Relaxed structures from a DFT study of the Ta-terminated rock-salt TaN(111) / Al-terminated θ-CuAl2(110) junction

They can include metastable forms and reference structures, such as a clean host or a free molecule. Learned potentials proposed many of the starting structures, and made any amorphous part.

The stack (32 Al, 19 Cu, 28 N and 28 Ta atoms), relaxed in r2SCAN under constraints:
107
Lattice="8.291 0 0 -4.2113 7.2174 0 0 0 35" pbc="T T F"
N 1.727 0.368 6.5
N 7.048 1.399 6.5
N 4.078 2.43 6.5
N 1.107 3.461 6.5
N -1.863 4.492 6.5
N 3.457 5.523 6.5
N 0.487 6.554 6.5
Ta 3.507 0.709 7.751
Ta 0.536 1.74 7.751
Ta 5.857 2.771 7.751
Ta 2.886 3.802 7.751
Ta -0.084 4.833 7.751
Ta -3.055 5.864 7.751
Ta 2.266 6.895 7.751
N 8.257 0.018 9.001
N 5.286 1.049 9.001
N 2.316 2.08 9.001
N -0.655 3.111 9.001
N 4.666 4.142 9.001
N 1.695 5.173 9.001
N -1.275 6.205 9.001
Ta 1.627 0.451 10.307
Ta 7.217 1.464 10.287
Ta 1.058 3.331 10.282
Ta -1.765 4.461 10.304
Ta 4.047 2.561 10.35
Ta 3.513 5.433 10.371
Ta 0.428 6.423 10.367
N 2.237 6.932 11.426
N 3.501 0.784 11.525
N 5.961 2.72 11.617
N -2.855 5.889 11.562
N 2.683 3.756 11.684
N -0.068 4.632 11.706
N 0.556 1.758 11.771
Ta 4.597 4.153 12.598
Ta 4 7.071 12.693
Ta 5.301 1 12.797
Ta -1.039 6.259 12.81
Ta 1.62 5.335 12.853
Ta 2.349 1.984 13.016
Ta -0.677 3.017 13.133
N 1.707 0.238 14.001
N 4.096 2.541 14.042
N -1.893 4.446 14.002
N 3.383 5.364 14.041
N 7.279 1.222 14.159
N 1.14 3.365 14.217
N 0.33 5.966 14.455
Ta 3.643 0.619 15.137
Ta -3.093 5.751 15.072
Ta 2.185 6.834 15.142
Ta 5.85 2.598 15.262
Ta 2.925 3.747 15.485
Ta 0.721 1.557 15.551
Ta -0.293 4.495 15.732
Cu -1.85 6.561 17.164
Cu 5.443 0.841 17.291
Al 5.366 4.198 17.367
Al 3.846 6.632 17.385
Cu 1.266 3.312 17.517
Al 3.313 2.014 17.639
Al -0.916 2.288 17.754
Al 1.341 5.711 17.82
Cu 1.211 1.039 18.694
Cu 3.305 4.434 18.723
Cu -0.738 4.626 18.673
Cu -0.466 7.179 18.99
Al -2.819 5.861 19.505
Al 5.774 1.107 19.661
Al 1.239 3.359 19.838
Al 4.093 3.271 20.79
Al -1.464 3.36 20.818
Al 2.637 5.792 20.777
Al 2.599 0.928 20.918
Al -0.105 0.977 20.886
Al -0.169 5.743 20.923
Al -2.94 5.737 22.149
Al 5.405 0.927 22.355
Al 1.19 3.309 22.401
Cu 3.311 2.132 22.991
Cu 5.359 3.36 22.994
Cu 1.209 5.731 22.983
Cu 3.286 6.911 23.012
Cu 1.247 0.895 23.058
Cu -0.883 4.542 23.05
Al -0.846 2.122 23.798
Al 3.278 4.528 23.798
Al -0.89 6.934 23.798
Al 4.707 2.078 25.147
Al 1.892 2.167 25.147
Al 0.54 4.484 25.147
Al -2.275 4.572 25.147
Al -3.628 6.89 25.147
Al 1.848 6.978 25.147
Al -0.846 2.122 26.496
Al 3.278 4.528 26.496
Al -0.89 6.934 26.496
Cu 1.238 0.92 27.288
Cu 3.3 2.122 27.288
Cu 5.361 3.325 27.288
Cu -0.868 4.528 27.288
Cu 1.194 5.731 27.288
Cu 3.256 6.934 27.288
Al 5.383 0.919 28.08
Al 1.216 3.325 28.08
Al -2.951 5.731 28.08

The stack (32 Al, 19 Cu, 28 N and 28 Ta atoms), relaxed in r2SCAN under constraints:
107
Lattice="8.291 0 0 -4.2113 7.2174 0 0 0 35" pbc="T T F"
N 1.727 0.368 6.5
N 7.048 1.399 6.5
N 4.078 2.43 6.5
N 1.107 3.461 6.5
N -1.863 4.492 6.5
N 3.457 5.523 6.5
N 0.487 6.554 6.5
Ta 3.507 0.709 7.751
Ta 0.536 1.74 7.751
Ta 5.857 2.771 7.751
Ta 2.886 3.802 7.751
Ta -0.084 4.833 7.751
Ta -3.055 5.864 7.751
Ta 2.266 6.895 7.751
N 8.257 0.018 9.001
N 5.286 1.049 9.001
N 2.316 2.08 9.001
N -0.655 3.111 9.001
N 4.666 4.142 9.001
N 1.695 5.173 9.001
N -1.275 6.205 9.001
Ta 1.596 0.459 10.273
Ta 7.214 1.399 10.28
Ta 1.097 3.293 10.309
Ta 3.618 5.556 10.291
Ta 4.096 2.505 10.357
Ta -1.981 4.496 10.356
Ta 0.541 6.557 10.469
N 3.421 0.698 11.467
N 2.772 3.942 11.521
N -0.111 4.708 11.499
N 6.016 2.704 11.58
N 2.44 6.936 11.617
N -3.007 5.987 11.7
N 0.564 1.71 11.775
Ta 5.235 1.029 12.704
Ta 4.655 4.073 12.662
Ta 2.505 2.139 12.787
Ta 1.62 5.276 12.806
Ta -1.12 6.237 12.826
Ta -0.591 3.141 12.965
Ta -0.005 0.033 13.055
N 1.303 3.449 14.03
N -1.938 4.506 13.977
N 1.975 0.433 14.092
N 6.915 1.522 14.096
N 3.444 5.336 14.05
N 4.176 2.431 14.156
N 0.547 6.768 14.161
Ta -0.049 4.868 15.061
Ta 0.574 1.741 15.218
Ta -3.055 5.9 15.213
Ta 2.399 6.944 15.225
Ta 5.885 2.917 15.463
Ta 2.865 3.802 15.508
Ta 3.609 0.706 15.56
Cu 1.153 5.657 17.21
Cu 0.072 0.13 17.301
Al 0.014 3.307 17.378
Al -1.445 5.764 17.384
Cu 4.178 2.548 17.469
Al 6.174 1.188 17.649
Al 2.034 1.505 17.727
Al 4.261 4.961 17.727
Cu 4.112 0.222 18.668
Cu -2.071 3.619 18.691
Cu 2.221 3.831 18.663
Cu 2.515 6.394 19.014
Al 0.131 5.028 19.492
Al 0.468 0.307 19.662
Al 4.169 2.554 19.798
Al -1.253 2.453 20.749
Al -2.724 4.987 20.743
Al 1.477 2.564 20.812
Al 5.519 0.127 20.9
Al 2.835 0.177 20.876
Al 2.761 4.935 20.922
Al -0.02 4.935 22.132
Al 0.024 0.13 22.354
Al 4.101 2.511 22.374
Cu 4.166 0.095 23.043
Cu 6.223 1.34 22.963
Cu -0.02 2.562 22.981
Cu 2.034 3.742 23.038
Cu 4.132 4.93 22.971
Cu -2.087 6.111 22.988
Al 2.071 1.322 23.782
Al -2.096 3.728 23.782
Al 2.027 6.134 23.782
Al -0.667 1.278 25.131
Al 4.809 1.366 25.131
Al 3.457 3.684 25.131
Al 0.641 3.772 25.131
Al -0.711 6.089 25.131
Al -3.526 6.178 25.131
Al 2.071 1.322 26.48
Al -2.096 3.728 26.48
Al 2.027 6.134 26.48
Cu 4.155 0.119 27.272
Cu 6.216 1.322 27.272
Cu -0.013 2.525 27.272
Cu 2.049 3.728 27.272
Cu 4.111 4.931 27.272
Cu -2.118 6.134 27.272
Al 0.009 0.119 28.064
Al 4.133 2.525 28.064
Al -0.035 4.931 28.064

The stack (30 Al, 18 Cu, 28 N and 28 Ta atoms), relaxed in r2SCAN under constraints:
104
Lattice="8.291 0 0 -4.2113 7.2174 0 0 0 35" pbc="T T F"
N 1.727 0.368 6.5
N 7.048 1.399 6.5
N 4.078 2.43 6.5
N 1.107 3.461 6.5
N -1.863 4.492 6.5
N 3.457 5.523 6.5
N 0.487 6.554 6.5
Ta 3.507 0.709 7.751
Ta 0.536 1.74 7.751
Ta 5.857 2.771 7.751
Ta 2.886 3.802 7.751
Ta -0.084 4.833 7.751
Ta -3.055 5.864 7.751
Ta 2.266 6.895 7.751
N 8.257 0.018 9.001
N 5.286 1.049 9.001
N 2.316 2.08 9.001
N -0.655 3.111 9.001
N 4.666 4.142 9.001
N 1.695 5.173 9.001
N -1.275 6.205 9.001
Ta 6.935 1.435 10.276
Ta 4.249 2.445 10.29
Ta -1.885 4.323 10.297
Ta 3.363 5.474 10.328
Ta 0.674 6.592 10.295
Ta 1.196 3.564 10.358
Ta 1.795 0.367 10.475
N 0.482 1.761 11.443
N -0.172 4.954 11.496
N -3.077 5.714 11.503
N 3.704 0.735 11.621
N 3.071 3.724 11.651
N 2.346 6.959 11.721
N 5.933 2.745 11.757
Ta 2.29 1.997 12.742
Ta 1.689 5.056 12.716
Ta 0.172 0.053 12.802
Ta -0.402 3.175 12.784
Ta -1.342 6.277 12.778
Ta 4.775 4.144 13.003
Ta 5.38 1.092 13.071
N -1.614 4.437 14.041
N 3.449 5.514 13.975
N 0.478 6.53 14.015
N 7.303 1.467 14.058
N 3.964 2.445 14.115
N 1.872 0.573 14.217
N 1.299 3.331 14.179
Ta -2.905 5.935 15.057
Ta 5.896 2.763 15.229
Ta 2.369 6.893 15.166
Ta 0.088 4.833 15.277
Ta 3.681 0.732 15.455
Ta 3.008 3.898 15.462
Ta 0.556 1.765 15.577
Cu 5.156 4.465 17.211
Al -1.293 5.958 17.332
Al 4.045 6.699 17.343
Cu 6.313 1.113 17.431
Al -0.973 3.438 17.452
Cu 1.486 5.834 17.492
Cu 4.085 2.399 17.559
Cu 1.486 3.361 17.588
Cu 2.103 0.955 17.706
Al 3.367 4.503 18.706
Al 4.308 0.261 18.753
Al 0.097 1.716 18.852
Al 5.503 2.344 19.754
Al 0.967 4.653 19.784
Al 2.583 6.943 19.84
Al 2.638 2.225 19.929
Al -1.676 4.709 19.89
Al -2.833 6.954 19.988
Al 3.983 4.621 21.293
Al -0.18 7.03 21.345
Al -0.129 2.193 21.415
Cu 6.061 3.395 21.973
Cu -0.156 4.612 21.997
Cu 1.897 5.814 22.023
Cu 1.96 1.007 22.091
Cu 4.011 2.219 22.062
Cu 3.958 7.004 22.061
Al 6.093 1.001 22.83
Al 1.926 3.407 22.83
Al -2.242 5.813 22.83
Al 0.54 1.046 24.179
Al 3.355 0.957 24.179
Al -0.812 3.363 24.179
Al 4.664 3.451 24.179
Al 3.311 5.769 24.179
Al 0.496 5.857 24.179
Al 6.093 1.001 25.528
Al 1.926 3.407 25.528
Al -2.242 5.813 25.528
Cu 1.948 1.001 26.32
Cu 4.009 2.204 26.32
Cu 6.071 3.407 26.32
Cu -0.158 4.61 26.32
Cu 1.904 5.813 26.32
Cu 3.966 7.016 26.32
Al -0.136 2.204 27.112
Al 3.987 4.61 27.112
Al -0.18 7.016 27.112

The stack (32 Al, 19 Cu, 28 N and 28 Ta atoms), relaxed in r2SCAN under constraints:
107
Lattice="8.291 0 0 -4.2113 7.2174 0 0 0 35" pbc="T T F"
N 1.727 0.368 6.5
N 7.048 1.399 6.5
N 4.078 2.43 6.5
N 1.107 3.461 6.5
N -1.863 4.492 6.5
N 3.457 5.523 6.5
N 0.487 6.554 6.5
Ta 3.507 0.709 7.751
Ta 0.536 1.74 7.751
Ta 5.857 2.771 7.751
Ta 2.886 3.802 7.751
Ta -0.084 4.833 7.751
Ta -3.055 5.864 7.751
Ta 2.266 6.895 7.751
N 8.257 0.018 9.001
N 5.286 1.049 9.001
N 2.316 2.08 9.001
N -0.655 3.111 9.001
N 4.666 4.142 9.001
N 1.695 5.173 9.001
N -1.275 6.205 9.001
Ta 1.7 0.183 10.269
Ta 7.018 1.348 10.306
Ta -1.949 4.603 10.274
Ta 3.611 5.577 10.281
Ta 0.475 6.656 10.344
Ta 4.148 2.292 10.362
Ta 1.081 3.442 10.466
N 3.05 3.836 11.475
N 0.554 1.564 11.572
N 5.873 2.86 11.585
N -0.241 4.963 11.587
N 2.362 6.808 11.626
N 3.338 0.623 11.679
N -3.054 5.866 11.752
Ta 5.248 1.028 12.633
Ta 2.283 2.208 12.748
Ta -0.557 3.094 12.677
Ta 1.628 5.027 12.692
Ta 0.016 0.029 13.041
Ta 4.657 4.13 12.958
Ta -1.353 6.185 13.069
N 4.131 2.263 14.042
N 3.335 5.561 13.991
N 0.587 6.537 14.028
N 7.031 1.41 14.083
N 0.993 3.347 14.12
N -1.83 4.231 14.09
N 1.754 0.582 14.152
Ta 2.873 3.797 15.046
Ta -3.064 5.851 15.161
Ta -0.133 4.814 15.263
Ta 3.511 0.611 15.364
Ta 2.267 6.835 15.392
Ta 0.497 1.75 15.54
Ta 5.793 2.653 15.464
Cu 2.945 2.44 17.179
Cu -1.486 5.794 17.331
Cu 6.918 1.12 17.428
Al 1.482 4.428 17.399
Al 4.463 4.412 17.413
Cu 0.755 6.837 17.541
Al -3.583 7.053 17.615
Al -1.048 3.447 17.791
Cu 0.875 2.108 18.642
Cu 5.03 2.195 18.609
Al 3.008 0.648 18.651
Cu 2.819 5.957 18.759
Al 2.932 3.463 19.511
Al -1.34 5.463 19.716
Al 7.009 1.013 19.772
Al 0.109 3.378 20.748
Al 5.581 3.36 20.839
Al 4.23 5.747 20.835
Al 1.427 5.811 20.831
Al 1.542 0.945 20.851
Al 4.344 0.925 20.939
Al 2.901 3.401 22.144
Al 7.011 0.985 22.361
Al -1.271 5.82 22.35
Cu 2.88 1.02 23.011
Cu 4.946 2.219 23.045
Cu -1.261 3.405 22.971
Cu 0.822 4.565 22.978
Cu 2.859 5.773 23.01
Cu -3.388 7.011 22.975
Al 0.816 2.197 23.785
Al 4.94 4.603 23.785
Al 0.772 7.009 23.785
Al 3.554 2.242 25.134
Al 6.369 2.153 25.134
Al -0.614 4.648 25.134
Al 2.202 4.559 25.134
Al -1.966 6.965 25.134
Al 3.51 7.053 25.134
Al 0.816 2.197 26.483
Al 4.94 4.603 26.483
Al 0.772 7.009 26.483
Cu 2.9 0.995 27.275
Cu 4.962 2.197 27.275
Cu -1.268 3.4 27.275
Cu 0.794 4.603 27.275
Cu 2.856 5.806 27.275
Cu -3.373 7.009 27.275
Al 7.045 0.995 28.067
Al 2.878 3.4 28.067
Al -1.29 5.806 28.067

The stack (30 Al, 18 Cu, 28 N and 28 Ta atoms), relaxed in r2SCAN under constraints:
104
Lattice="8.291 0 0 -4.2113 7.2174 0 0 0 35" pbc="T T F"
N 1.727 0.368 6.5
N 7.048 1.399 6.5
N 4.078 2.43 6.5
N 1.107 3.461 6.5
N -1.863 4.492 6.5
N 3.457 5.523 6.5
N 0.487 6.554 6.5
Ta 3.507 0.709 7.751
Ta 0.536 1.74 7.751
Ta 5.857 2.771 7.751
Ta 2.886 3.802 7.751
Ta -0.084 4.833 7.751
Ta -3.055 5.864 7.751
Ta 2.266 6.895 7.751
N 8.257 0.018 9.001
N 5.286 1.049 9.001
N 2.316 2.08 9.001
N -0.655 3.111 9.001
N 4.666 4.142 9.001
N 1.695 5.173 9.001
N -1.275 6.205 9.001
Ta 7.163 1.461 10.292
Ta 0.978 3.54 10.278
Ta -1.859 4.312 10.286
Ta 3.439 5.547 10.344
Ta 1.604 0.422 10.413
Ta 4.179 2.531 10.396
Ta 0.576 6.399 10.367
N 3.565 0.687 11.453
N 2.779 3.684 11.522
N -2.941 5.804 11.47
N 2.248 7.053 11.615
N 0.52 1.914 11.717
N 5.994 2.734 11.709
N -0.22 4.818 11.698
Ta 0.049 0.024 12.697
Ta 4.592 4.19 12.679
Ta 1.745 5.187 12.653
Ta 5.202 1.143 12.899
Ta 2.365 2.001 12.893
Ta -1.381 6.339 12.877
Ta -0.644 3.195 13.099
N 0.535 6.48 13.941
N 7.142 1.32 14.029
N 3.439 5.561 14.035
N 4.036 2.684 14.126
N 1.262 3.451 14.111
N -2.043 4.636 14.078
N 1.531 0.335 14.215
Ta 3.515 0.759 15.046
Ta 5.88 2.792 15.228
Ta -0.113 4.858 15.173
Ta 2.172 6.989 15.288
Ta 0.525 1.765 15.461
Ta -3.165 5.849 15.524
Ta 2.866 3.915 15.571
Al -1.085 6.37 17.301
Al 2.821 1.731 17.43
Cu -1.231 3.946 17.445
Cu 7.014 1.453 17.456
Cu 0.962 5.159 17.619
Al 3.116 6.179 17.559
Cu 4.943 2.796 17.674
Cu 0.955 0.305 17.818
Cu 2.921 3.922 18.241
Al 5.104 0.372 18.545
Al 0.67 2.758 18.471
Al 5.196 5.111 18.675
Al 6.447 2.739 19.798
Al -0.494 5.145 19.835
Al 2.335 0.244 19.928
Al 7.84 0.407 19.919
Al 3.722 2.667 20.025
Al 2.228 5.206 20.04
Al 5.05 0.306 21.239
Al 0.884 2.729 21.212
Al 5.048 5.148 21.349
Cu 2.975 1.523 22.044
Cu 5.081 2.71 22.032
Cu -1.173 3.921 22.028
Cu 0.86 5.13 22.048
Cu 0.919 0.342 22.061
Cu 2.942 6.364 22.051
Al 7.131 1.527 22.821
Al 2.964 3.933 22.821
Al -1.204 6.338 22.821
Al 4.393 1.483 24.17
Al 1.578 1.571 24.17
Al 0.226 3.888 24.17
Al 5.702 3.977 24.17
Al 4.349 6.294 24.17
Al 1.534 6.383 24.17
Al 7.131 1.527 25.519
Al 2.964 3.933 25.519
Al -1.204 6.338 25.519
Cu 0.924 0.324 26.311
Cu 2.986 1.527 26.311
Cu 5.047 2.73 26.311
Cu -1.182 3.933 26.311
Cu 0.88 5.136 26.311
Cu 2.942 6.338 26.311
Al 5.069 0.324 27.103
Al 0.902 2.73 27.103
Al 5.026 5.136 27.103

The stack (28 Al, 17 Cu, 28 N and 28 Ta atoms), relaxed in r2SCAN under constraints:
101
Lattice="8.291 0 0 -4.2113 7.2174 0 0 0 35" pbc="T T F"
N 1.727 0.368 6.5
N 7.048 1.399 6.5
N 4.078 2.43 6.5
N 1.107 3.461 6.5
N -1.863 4.492 6.5
N 3.457 5.523 6.5
N 0.487 6.554 6.5
Ta 3.507 0.709 7.751
Ta 0.536 1.74 7.751
Ta 5.857 2.771 7.751
Ta 2.886 3.802 7.751
Ta -0.084 4.833 7.751
Ta -3.055 5.864 7.751
Ta 2.266 6.895 7.751
N 8.257 0.018 9.001
N 5.286 1.049 9.001
N 2.316 2.08 9.001
N -0.655 3.111 9.001
N 4.666 4.142 9.001
N 1.695 5.173 9.001
N -1.275 6.205 9.001
Ta 3.995 2.547 10.285
Ta 1.247 3.509 10.274
Ta -1.904 4.591 10.325
Ta 3.424 5.34 10.27
Ta 0.459 6.519 10.322
Ta 1.799 0.218 10.359
Ta 7.013 1.371 10.441
N 0.674 1.751 11.461
N 3.535 0.815 11.594
N 5.74 2.902 11.59
N -0.035 4.733 11.61
N 2.267 6.707 11.556
N -3.231 5.803 11.673
N 2.88 3.822 11.752
Ta -1.32 6.206 12.639
Ta 5.427 1.049 12.696
Ta -0.686 2.941 12.73
Ta 8.158 0.146 12.778
Ta 2.267 2.088 12.91
Ta 1.658 5.172 13.031
Ta 4.611 4.139 13.076
N 1.646 0.18 14.029
N 4.177 2.283 14.022
N -1.797 4.489 14.04
N 0.474 6.58 14.027
N 0.921 3.522 14.086
N 3.45 5.67 14.132
N 6.922 1.327 14.202
Ta 3.429 0.659 15.149
Ta 0.529 1.721 15.101
Ta 2.845 3.743 15.152
Ta 5.818 2.781 15.376
Ta -3.086 5.745 15.438
Ta -0.205 4.889 15.45
Ta 2.199 6.808 15.51
Cu 0.182 0.458 17.338
Cu -0.117 2.968 17.325
Al 4.835 0.964 17.367
Cu 4.244 3.423 17.419
Cu 1.891 4.544 17.356
Cu -1.599 6.821 17.4
Al 2.179 2.037 17.487
Al -1.888 4.451 17.836
Al 2.383 6.609 18.373
Al 0.595 4.308 19.416
Al -3.213 6.583 19.369
Al -0.584 1.79 19.471
Al 3.348 4.35 19.5
Al 4.875 2.142 19.631
Al -0.441 6.754 19.571
Al 2.151 1.936 20.661
Al -1.975 4.368 20.712
Al 2.073 6.76 20.998
Cu 6.307 1.98 21.602
Cu 0.091 3.136 21.588
Cu 2.129 4.321 21.645
Cu 4.196 5.544 21.571
Cu -2.061 6.762 21.599
Cu 4.195 0.779 21.653
Al 0.082 0.746 22.382
Al 4.206 3.152 22.382
Al 0.038 5.558 22.382
Al 5.636 0.702 23.731
Al 2.82 0.791 23.731
Al 1.468 3.108 23.731
Al -1.347 3.196 23.731
Al -2.699 5.514 23.731
Al 2.776 5.602 23.731
Al 0.082 0.746 25.08
Al 4.206 3.152 25.08
Al 0.038 5.558 25.08
Cu 4.228 0.746 25.872
Cu 6.29 1.949 25.872
Cu 0.06 3.152 25.872
Cu 2.122 4.355 25.872
Cu 4.184 5.558 25.872
Cu -2.045 6.761 25.872
Al 2.144 1.949 26.664
Al -2.023 4.355 26.664
Al 2.1 6.761 26.664

One of the parted halves (28 N and 28 Ta atoms), relaxed in r2SCAN with the first 21 atoms held:
56
Lattice="8.291 0 0 -4.2113 7.2174 0 0 0 35" pbc="T T F"
N 1.727 0.368 6.5
N 7.048 1.399 6.5
N 4.078 2.43 6.5
N 1.107 3.461 6.5
N -1.863 4.492 6.5
N 3.457 5.523 6.5
N 0.487 6.554 6.5
Ta 3.507 0.709 7.751
Ta 0.536 1.74 7.751
Ta 5.857 2.771 7.751
Ta 2.886 3.802 7.751
Ta -0.084 4.833 7.751
Ta -3.055 5.864 7.751
Ta 2.266 6.895 7.751
N 8.257 0.018 9.001
N 5.286 1.049 9.001
N 2.316 2.08 9.001
N -0.655 3.111 9.001
N 4.666 4.142 9.001
N 1.695 5.173 9.001
N -1.275 6.205 9.001
Ta 1.646 0.293 10.298
Ta 7.174 1.342 10.297
Ta 1.028 3.511 10.282
Ta -1.766 4.541 10.279
Ta 3.468 5.637 10.299
Ta 0.499 6.427 10.279
Ta 4.09 2.422 10.442
N 3.46 0.493 11.563
N 6.084 2.803 11.563
N 2.757 3.961 11.568
N 0.527 1.736 11.685
N -0.072 4.827 11.726
N -3.028 5.879 11.686
N 2.285 6.861 11.68
Ta 5.225 1.143 12.637
Ta 2.457 2.087 12.625
Ta 4.635 4.018 12.63
Ta 8.256 0.011 13.048
Ta -0.565 3.148 13.067
Ta 1.632 5.219 13.074
Ta -1.278 6.114 13.067
N 1.853 0.498 14.067
N 6.898 1.418 14.075
N 4.1 2.415 14.054
N 1.34 3.315 14.07
N -2.045 4.364 14.082
N 3.558 5.334 14.073
N 0.508 6.784 14.083
Ta -0.07 4.822 15.222
Ta 2.319 6.854 15.245
Ta 3.512 0.705 15.336
Ta 0.507 1.718 15.251
Ta 5.865 2.756 15.333
Ta 2.903 3.792 15.334
Ta -3.021 5.904 15.251

One of the parted halves (30 Al and 18 Cu atoms), relaxed in r2SCAN with the first 21 atoms held:
48
Lattice="8.291 0 0 -4.2113 7.2174 0 0 0 35" pbc="T T F"
Al -0.861 2.128 23.797
Al 3.262 4.534 23.797
Al -0.905 6.94 23.797
Al 4.692 2.084 25.146
Al 1.876 2.173 25.146
Al 0.524 4.49 25.146
Al -2.291 4.578 25.146
Al -3.643 6.896 25.146
Al 1.833 6.984 25.146
Al -0.861 2.128 26.495
Al 3.262 4.534 26.495
Al -0.905 6.94 26.495
Cu 1.222 0.925 27.287
Cu 3.284 2.128 27.287
Cu 5.346 3.331 27.287
Cu -0.883 4.534 27.287
Cu 1.178 5.737 27.287
Cu 3.24 6.94 27.287
Al 5.368 0.925 28.079
Al 1.2 3.331 28.079
Al -2.967 5.737 28.079
Al -0.86 2.126 18.27
Al 3.264 4.532 18.267
Al -0.904 6.937 18.269
Cu 1.224 0.923 18.779
Cu 3.286 2.126 18.78
Cu 5.347 3.329 18.779
Cu -0.882 4.532 18.779
Cu 1.18 5.735 18.779
Cu 3.242 6.937 18.778
Al 5.369 0.923 19.501
Al 1.203 3.329 19.501
Al -2.966 5.734 19.501
Al -0.173 0.949 20.909
Al 2.619 0.899 20.91
Al -1.548 3.306 20.91
Al 3.951 3.355 20.909
Al 2.576 5.712 20.909
Al -0.217 5.761 20.909
Al 5.368 0.925 22.236
Al 1.201 3.332 22.237
Al -2.967 5.737 22.236
Cu 1.222 0.925 23.027
Cu 3.284 2.128 23.027
Cu 5.346 3.331 23.027
Cu -0.883 4.534 23.027
Cu 1.178 5.737 23.027
Cu 3.24 6.94 23.027
